Relaxed structures: amorphous La41Ti32Hf27 oxide

A learned potential made each cell by melting and quenching, and DFT then relaxed it at 0 K.

A cell of the glass, with its volume free (Hf10La14O63Ti11), relaxed in r2SCAN+rVV10:
98
Lattice="11.1143 0 0 0 11.1143 0 0 0 11.1143" pbc="T T T"
O 2.964 1.119 0.239
O 6.174 2.066 0.346
O 10.4 10.278 0.468
O 11.078 2.143 0.556
O 6.899 4.589 0.589
O 8.937 7.599 0.749
O 0.447 5.176 0.893
La 4.965 11.097 0.879
La 8.267 9.914 1.204
O 9.219 3.718 1.357
Hf 9.649 5.824 1.367
O 2.808 4.119 1.738
La 4.881 5.417 1.658
La 0.734 9.049 1.702
O 3.102 9.74 1.721
Hf 7.386 2.842 1.754
O 5.191 7.694 1.796
O 8.497 1.169 1.932
O 2.521 6.949 2.267
Hf 10.214 2.122 2.534
Ti 1.414 5.086 2.46
Ti 3.743 8.28 2.59
O 0.415 0.477 2.675
La 2.376 1.846 2.697
O 10.897 6.788 2.83
O 6.64 10.005 2.846
O 0.544 3.472 2.999
O 6.024 3.538 3.029
O 4.514 1.072 3.051
O 8.354 5.904 3.09
O 9.747 9.307 3.162
O 8.576 3.19 3.763
Hf 9.308 7.547 3.948
O 5.686 5.821 3.957
O 1.366 9.469 3.992
Ti 7.184 4.842 4.25
O 1.785 5.337 4.32
O 6.978 1.096 4.352
Hf 5.248 2.24 4.478
O 3.497 3.237 4.485
O 3.795 8.351 4.455
Ti 0.312 10.91 4.497
O 10.088 1.297 4.575
Ti 7.067 10.318 4.582
O 1.651 0.818 5.112
La 1.558 7.438 5.098
O 7.887 8.565 5.106
Ti 8.457 1.905 5.198
O 5.635 9.94 5.48
O 6.768 3.328 5.638
La 5.659 7.469 5.639
Ti 2.781 4.487 5.696
O 10.247 7.525 5.668
O 7.535 5.743 5.772
La 3.356 10.271 5.959
O 8.314 11.012 6.135
O 4.544 1.223 6.163
O 3.303 6.198 6.242
O 10.935 10.127 6.232
O 1.333 3.978 6.64
Hf 9.188 9.133 6.711
O 8.982 2.548 6.881
O 4.159 4.009 7.1
La 0.468 1.832 7.27
Hf 7.769 4.292 7.339
O 1.567 8.164 7.454
O 4.555 8.486 7.502
Ti 4.441 2.334 7.606
O 1.951 10.905 7.743
O 9.064 5.652 7.835
O 7.485 9.026 7.975
La 0.222 5.878 8.064
Ti 0.673 9.528 8.218
O 10.17 8.319 8.35
O 6.375 5.136 8.535
La 7.915 0.713 8.559
O 5.975 2.175 8.552
La 4.05 6.161 8.578
O 10.225 10.998 8.591
O 3.127 1.969 8.727
O 11.111 3.656 9.028
Hf 5.688 9.208 9.004
O 8.104 3.368 9.257
O 2.038 5.612 9.371
O 0.997 1.399 9.554
La 8.155 7.028 9.562
Ti 2.574 0.267 9.691
O 4.202 10.471 9.662
O 5.737 7.519 9.886
O 1.296 9.951 9.989
Hf 6.162 3.645 10.073
O 9.119 1.368 10.345
Ti 10.735 0.48 10.387
Hf 9.762 3.399 10.43
O 4.377 4.445 10.419
O 6.842 10.336 10.365
La 2.06 3.546 10.488
O 9.528 5.438 10.477

A cell of the glass, with its volume free (Hf9La14O63Ti12), relaxed in r2SCAN+rVV10:
98
Lattice="11.1549 0 0 0 11.1549 0 0 0 11.1549" pbc="T T T"
Hf 3.531 3.581 0.089
O 7.819 2.089 0.353
Ti 11.136 0.2 0.487
Hf 4.758 7.396 0.756
O 5.436 3.125 0.907
O 4.118 5.451 0.852
La 8.423 6.569 0.942
La 7.522 11.005 0.991
Hf 1.039 7.384 1.066
O 5.437 9.306 1.197
O 0.563 9.464 1.465
O 2.947 7.757 1.748
O 2.91 2.811 1.787
O 0.682 1.339 1.949
Hf 1.009 3.566 1.932
Ti 5.949 4.705 1.875
O 1.258 5.58 1.937
O 6.211 6.561 1.916
O 8.303 8.858 1.877
O 10.394 7.323 1.99
O 3.467 11.007 2.131
O 9.771 11.075 2.062
O 7.705 4.407 2.302
Ti 10.016 9.124 2.435
Ti 4.849 10.068 2.733
O 10.351 3.287 3.033
O 6.059 0.282 3.059
Ti 10.342 1.376 3.15
O 5.035 4.474 3.383
La 4.304 2.194 3.478
La 3.019 5.897 3.508
O 8.518 1.548 3.676
La 1.799 10.089 3.71
O 1.89 3.805 3.781
Hf 8.368 3.628 4.135
O 4.167 9.159 4.093
O 10.67 9.286 4.113
O 0.044 0.877 4.621
O 2.767 1.013 4.7
O 6.605 2.8 4.73
O 1.881 7.623 4.665
Hf 7.123 0.577 4.84
O 7.483 5.297 5.014
O 7.948 9.942 5.103
O 4.801 6.256 5.289
Ti 5.702 4.663 5.431
La 1.063 3.066 5.729
O 4.116 3.468 5.699
O 9.519 3.343 5.849
O 5.301 0.289 5.874
O 0.544 5.327 6.001
Ti 0.757 7.064 6.029
La 7.906 7.557 6.088
Ti 3.426 0.372 6.241
O 2.376 10.07 6.185
La 10.134 10.441 6.171
La 3.965 8.222 6.306
O 8.26 1 6.495
O 10.258 7.728 6.572
O 5.874 4.519 7.279
O 6.286 8.645 7.29
O 10.812 1.367 7.407
O 2.763 1.624 7.363
Ti 9.284 2.35 7.397
O 1.951 7.277 7.406
Hf 4.157 3.239 7.728
O 8.89 9.69 7.958
O 2.299 4.086 8.088
O 7.892 6.223 8.099
La 6.662 11.088 8.061
O 4.864 6.784 8.213
O 5.526 1.934 8.297
O 4.547 9.928 8.55
O 10.17 3.612 8.658
O 8.092 2.044 8.929
Ti 6.418 5.52 8.903
La 10.311 5.972 8.862
Ti 5.538 8.342 9.053
La 2.822 6.125 9.202
La 1.164 2.177 9.252
O 4.723 4.253 9.549
Ti 8.864 9.242 9.676
O 7.054 9.379 9.913
O 7.296 4.332 10.048
O 3.486 1.96 10.081
Hf 6.216 2.47 10.179
O 9.378 7.607 10.158
O 0.975 6.929 10.336
O 6.199 6.885 10.346
O 3.934 8.191 10.25
O 1.342 0.041 10.484
Hf 9.135 3.165 10.452
O 5.873 0.526 10.574
O 9.623 10.509 10.725
La 3.704 10.753 10.67
O 10.608 1.877 10.939
O 1.561 3.873 11.008
O 9.784 4.964 11.01

A cell of the glass, with its volume free (Hf10La16O66Ti11), relaxed in r2SCAN+rVV10:
103
Lattice="11.2749 0 0 0 11.2749 0 0 0 11.2749" pbc="T T T"
O 2.421 2.375 0.257
O 4.255 6.19 0.363
Hf 10.225 6.887 0.464
O 7.105 4.869 0.644
Ti 3.01 9.97 0.63
La 6.217 7.491 0.653
La 10.503 10.683 0.862
O 11.204 1.628 1.202
O 4.65 9.398 1.372
O 5.816 1.947 1.506
La 2.223 5.977 1.614
O 8.495 7.122 1.643
La 8.402 2.142 1.71
O 9.509 4.282 1.98
Hf 1.696 1.907 2.202
O 1.296 3.884 2.152
O 4.374 4.374 2.233
O 2.275 10.836 2.203
O 11.182 6.65 2.331
O 7.129 10.667 2.3
Hf 7.899 5.405 2.621
O 10.088 9.237 2.817
O 9.457 0.449 3.048
Ti 5.251 2.908 2.952
O 6.085 6.432 2.969
O 3.53 1.908 3.215
O 7.04 3.651 3.225
La 5.025 10.897 3.335
Ti 10.24 7.604 3.662
La 10.954 4.304 3.806
Ti 4.624 5.666 3.84
O 2.81 6.076 3.835
Hf 8.354 10.032 3.803
O 0.519 1.926 3.959
O 9.194 6.012 4.151
O 5.838 1.681 4.432
La 1.455 9.876 4.358
O 6.526 9.315 4.502
O 0.453 7.709 4.629
O 9.003 2.857 4.678
O 5.029 4.158 4.702
Hf 10.036 1.18 4.847
O 3.936 9.617 4.971
O 9.139 8.498 5.116
O 4.653 6.854 5.449
Hf 7.056 2.983 5.538
O 8.617 11.092 5.462
La 3.512 2.368 5.589
O 2.244 0.31 5.741
O 11.094 10.824 5.697
Ti 5.541 8.432 5.761
O 7.397 4.845 6.159
O 11.141 5.002 6.224
La 1.941 6.72 6.198
La 8.985 6.454 6.578
O 1.984 9.069 6.584
O 4.507 0.572 6.822
O 10.49 1.957 6.795
O 3.142 4.686 6.786
Ti 9.668 9.693 6.798
Ti 3.433 10.312 6.763
O 5.393 3.119 6.94
O 6.764 7.592 6.946
O 1.642 2.594 7.089
Hf 0.808 0.673 7.229
O 7.489 1.787 7.203
O 4.884 9.232 7.331
La 5.491 5.468 7.383
O 10.521 8.169 7.376
Ti 11.123 3.678 7.502
O 8.181 9.551 7.797
Hf 5.69 1.522 8.165
O 10.595 10.761 8.163
Ti 2.683 3.821 8.307
O 2.297 10.988 8.339
O 9.647 3.921 8.449
O 2.188 7.16 8.466
Ti 6.551 9.084 8.596
O 1.048 4.373 8.841
O 6.163 10.875 8.843
La 9.042 1.382 8.944
O 3.675 2.287 9.006
La 0.811 8.954 9.097
O 0.499 1.667 9.296
O 6.642 4.66 9.283
O 5.287 7.536 9.297
O 3.776 4.954 9.353
Hf 3.555 6.943 9.879
Hf 2.307 0.984 10.044
O 6.34 1.983 10.023
Ti 8.088 4.595 10.315
O 9.103 6.071 10.283
O 7.06 8.997 10.371
O 9.01 3.05 10.806
O 1.354 10.69 10.943
O 3.89 11.202 10.884
La 0.077 3.545 11.01
La 4.97 3.691 11.038
O 10.653 8.604 10.986
O 8.695 0.391 11.134
O 2.581 8.327 11.068
O 0.591 5.82 11.223
La 6.347 11.135 11.231

A cell of the glass, with its volume free (Hf10La14O63Ti11), relaxed in r2SCAN+rVV10:
98
Lattice="11.0029 0 0 0 11.0029 0 0 0 11.0029" pbc="T T T"
Ti 0.189 9.89 0.025
Hf 4.805 1.949 0.098
La 8.268 0.794 0.389
O 0.585 3.818 0.363
O 8.95 5.607 0.433
O 6.199 6.52 0.394
O 1.953 10.754 0.489
O 8.683 3.18 0.674
O 6.94 9.695 0.79
Ti 4.578 7.068 0.975
O 3.75 5.24 1.066
Hf 1.56 5.458 1.17
O 10.438 0.285 1.26
O 4.454 8.847 1.386
Ti 3.531 10.417 1.415
La 6.619 4.486 1.509
O 6.202 2.075 1.588
La 1.277 1.837 1.676
O 0.576 9.037 1.736
O 3.835 1.22 1.918
Ti 9.691 4.291 1.922
O 8.99 8.701 2.209
O 10.907 5.682 2.383
O 2.393 6.884 2.452
O 2.143 3.99 2.624
Ti 7.195 9.648 2.576
O 8.327 0.062 2.701
O 10.476 2.985 2.863
O 5.139 6.513 2.885
Ti 10.185 10.181 2.869
O 2.801 9.933 3.126
O 8.4 4.841 3.167
Hf 3.787 5.065 3.205
Ti 1.688 8.465 3.188
Hf 5.404 1.666 3.505
O 5.275 3.807 3.478
O 5.801 10.661 3.526
O 0.6 0.435 3.601
La 9.396 7.119 3.944
O 7.225 8.43 4.102
O 0.115 8.668 4.059
La 0.679 4.082 4.545
O 9.59 10.45 4.737
O 3.889 1.614 4.839
O 6.929 2.009 4.761
La 5.239 7.653 5.03
O 2.706 7.998 5.027
O 3.091 5.209 5.085
O 0.398 6.2 5.331
Ti 0.023 0.419 5.353
La 7.438 4.109 5.622
La 7.419 10.752 5.58
La 3.273 10.533 5.693
O 0.849 2.142 5.856
O 8.9 6.177 6.081
Ti 2.207 6.618 6.172
O 9.852 3.822 6.326
O 1.023 10.329 6.328
O 5.251 9.538 6.387
O 6.266 6.207 6.475
La 3.478 3.041 6.749
O 9.846 0.952 6.923
O 8.345 9.018 6.966
O 1.442 4.736 7.195
Hf 10.588 5.768 7.248
Ti 10.69 2.477 7.341
O 5.896 3.388 7.359
O 3.479 6.856 7.483
Hf 7.787 7.201 7.515
O 0.959 7.384 7.498
O 6.748 0.699 7.573
O 3.636 0.932 7.778
La 10.453 9.415 7.992
O 1.255 2.206 8.412
Ti 6.72 2.178 8.549
O 9.563 7.087 8.541
O 7.692 5.285 8.727
O 2.889 9.56 8.715
O 3.496 4.147 8.764
O 10.582 4.262 8.793
La 5.418 9.947 8.797
O 8.478 2.479 8.971
La 5.28 5.562 8.959
O 6.642 7.932 9.011
Hf 2.32 7.657 9.106
Hf 2.41 0.525 9.371
Hf 1.657 3.933 9.441
O 0.483 11.001 9.478
Hf 8.916 4.286 9.879
O 6.28 1.044 9.992
O 0.7 8.418 10.06
O 1.662 5.893 10.183
O 3.957 7.314 10.234
O 5.846 3.559 10.308
O 9.4 9.786 10.299
O 2.77 2.32 10.548
O 4.173 0.039 10.597
La 8.266 7.814 10.868

A cell of the glass, with its volume free (Hf9La14O63Ti12), relaxed in r2SCAN+rVV10:
98
Lattice="11.0884 0 0 0 11.0884 0 0 0 11.0884" pbc="T T T"
O 8.555 0.657 0.074
O 9.769 3.421 0.134
Hf 5.351 7.283 0.197
Ti 1.912 1.714 0.289
O 1.165 0.019 0.403
O 4.069 8.968 0.466
O 3.759 1.106 0.728
Hf 3.153 4.953 0.652
O 9.304 6.18 0.711
O 8.844 9.035 0.743
La 6.692 10.366 0.725
Ti 8.416 2.281 0.824
La 1.775 8.966 0.811
O 4.802 3.82 1.279
O 6.434 1.725 1.504
O 1.074 2.554 1.564
O 7.645 4.121 1.607
O 4.204 6.506 1.796
O 6.328 8.127 1.826
La 10.785 4.771 2.125
Ti 4.183 0.858 2.544
Ti 6.244 3.38 2.466
O 2.213 4.909 2.503
O 9.171 1.865 2.578
O 4.938 10.307 2.773
Hf 4.513 8.262 2.903
O 10.998 9.669 2.864
La 8.78 8.871 3.023
O 2.527 8.655 3.071
O 2.653 0.795 3.293
La 0.425 1.085 3.498
O 5.159 1.876 3.713
O 7.606 10.904 3.721
O 5.075 4.385 3.848
Ti 3.318 4.999 3.938
O 8.618 6.644 3.874
O 0.241 6.724 3.958
O 7.317 3.267 4.059
O 11.04 3.634 4.123
Ti 8.22 1.473 4.18
Hf 0.952 8.735 4.336
O 3.767 6.691 4.456
O 5.534 8.397 4.649
La 6.602 6.072 4.897
O 9.706 1.012 5.195
Ti 9.923 6.801 5.194
O 1.272 10.521 5.188
Ti 5.702 2.89 5.306
O 9.995 8.567 5.303
O 2.562 4.263 5.392
La 5.595 10.774 5.389
O 7.104 1.599 5.792
Hf 0.572 4.08 5.901
Hf 3.9 7.666 6.23
O 1.786 8.151 6.236
O 4.646 1.82 6.335
O 0.937 2.154 6.447
O 5.892 4.35 6.356
O 8.414 6.316 6.48
O 10.914 5.866 6.62
O 9.778 3.479 6.717
O 3.897 9.631 6.692
Ti 10.372 1.391 6.891
O 5.765 7.219 6.986
Hf 1.834 10.122 7.128
O 3.349 6.307 7.547
O 6.495 10.457 7.543
Ti 9.149 4.956 7.595
O 0.023 10.938 7.586
La 2.959 2.597 7.869
La 7.718 8.462 7.92
O 2.816 0.429 8.244
La 7.016 1.739 8.236
O 1.276 4.271 8.304
O 9.312 1.461 8.369
O 7.691 4.364 8.449
La 5.364 5.393 8.465
La 1.338 6.8 8.55
O 5.081 3.062 8.917
O 2.078 9.005 8.872
La 4.412 9.976 9.108
O 10.09 4.991 9.223
O 9.454 9.087 9.21
O 8.389 6.762 9.441
O 0.816 2.069 9.841
Ti 0.349 3.879 9.869
O 6.194 8.585 9.94
La 10.419 11.026 9.883
O 5.727 0.599 10.069
O 3.705 6.271 10.324
O 7.216 2.953 10.507
O 3.11 3.192 10.572
Hf 8.223 4.929 10.552
O 6.332 5.655 10.665
O 0.235 7.745 10.676
Ti 9.486 7.748 10.667
Hf 5.148 2.425 10.838
O 1.151 5.006 11.073

A cell of the glass, with its volume free (Hf10La16O66Ti11), relaxed in r2SCAN+rVV10:
103
Lattice="11.2833 0 0 0 11.2833 0 0 0 11.2833" pbc="T T T"
O 1.467 4.62 0.019
Hf 5.925 4.931 0.014
O 0.278 7.101 0.14
O 4.299 2.228 0.448
O 6.721 6.816 0.352
La 9.215 8.156 0.638
O 4.013 5.093 0.664
O 10.161 3.719 0.773
O 4.155 10.307 0.763
Ti 11.264 5.502 0.919
O 1.69 0.678 0.953
Hf 2.863 3.485 1.041
La 1.625 9.434 1.202
O 7.271 0.264 1.542
O 3.137 7.668 1.603
O 9.576 6.028 1.766
O 6.421 4.204 1.877
Hf 8.458 4.35 1.896
La 5.362 8.542 1.946
O 10.822 8.992 2.187
La 5.203 1.272 2.3
O 1.427 2.856 2.321
La 11.004 1.365 2.444
O 0.887 5.597 2.431
O 7.669 8.584 2.693
O 3.764 3.595 2.857
O 9.316 2.964 3.12
O 5.209 10.419 3.409
O 1.686 10.146 3.501
La 2.763 6.51 3.635
O 5.806 6.798 3.626
O 6.85 2.154 3.781
O 3.54 1.01 3.937
O 8.082 5.336 3.879
Ti 2.328 2.74 4.01
Ti 7.55 7.36 4.035
Ti 10.803 9.025 4.035
O 9.998 10.77 4.01
La 5.707 4.407 4.181
La 7.474 10.708 4.219
La 10.591 5.512 4.264
Ti 3.309 10.358 4.268
O 0.866 1.645 4.484
O 0.793 7.509 4.451
O 9.494 7.74 4.49
O 3.753 8.563 4.466
O 1.714 4.327 4.73
Ti 8.306 2.737 4.822
O 3.898 2.916 5.342
O 7.126 8.566 5.384
O 8.645 1.15 5.609
O 9.897 3.608 5.602
O 6.013 0.419 6.003
Ti 4.37 1.157 5.978
O 11.183 9.385 5.969
La 10.951 0.545 6.127
O 7.124 3.392 6.099
O 2.63 6.576 6.098
O 3.317 10.947 6.055
O 5.034 5.564 6.187
Hf 1 7.669 6.53
La 4.742 7.99 6.538
O 10.858 6.034 6.737
La 2.915 4.433 6.759
O 2.534 8.779 7.34
Hf 10.325 4.113 7.451
La 9.084 8.302 7.456
La 7.423 1.392 7.686
O 4.51 1.993 7.677
O 0.92 3.33 7.696
O 6.925 7.197 7.799
La 6.431 4.913 7.874
O 8.945 10.659 7.951
O 9.817 1.995 8.16
O 0.561 0.109 8.26
O 0.163 8.315 8.38
O 8.541 4.138 8.455
Hf 1.543 9.676 8.781
O 2.302 5.236 8.889
O 5.088 8.987 8.94
Hf 10.061 0.199 9.438
Ti 1.235 3.933 9.465
O 10.783 4.539 9.529
O 3.084 0.127 9.622
Hf 4.41 1.924 9.692
O 5.61 3.53 9.712
O 5.21 6.183 9.684
O 8.552 7.991 9.676
Hf 6.539 7.785 9.756
O 5.75 0.422 9.959
O 8.292 1.38 10.124
O 2.416 2.568 10.107
Hf 9.331 3.21 10.203
O 2.761 8.952 10.261
Ti 4.423 10.167 10.275
Ti 1.413 0.875 10.539
O 11.057 1.79 10.492
O 0.45 10.466 10.508
La 2.833 6.642 10.653
O 9.099 10.449 10.984
O 7.884 4.241 11.131
O 6.483 9.463 11.072
Ti 7.404 11.149 11.124
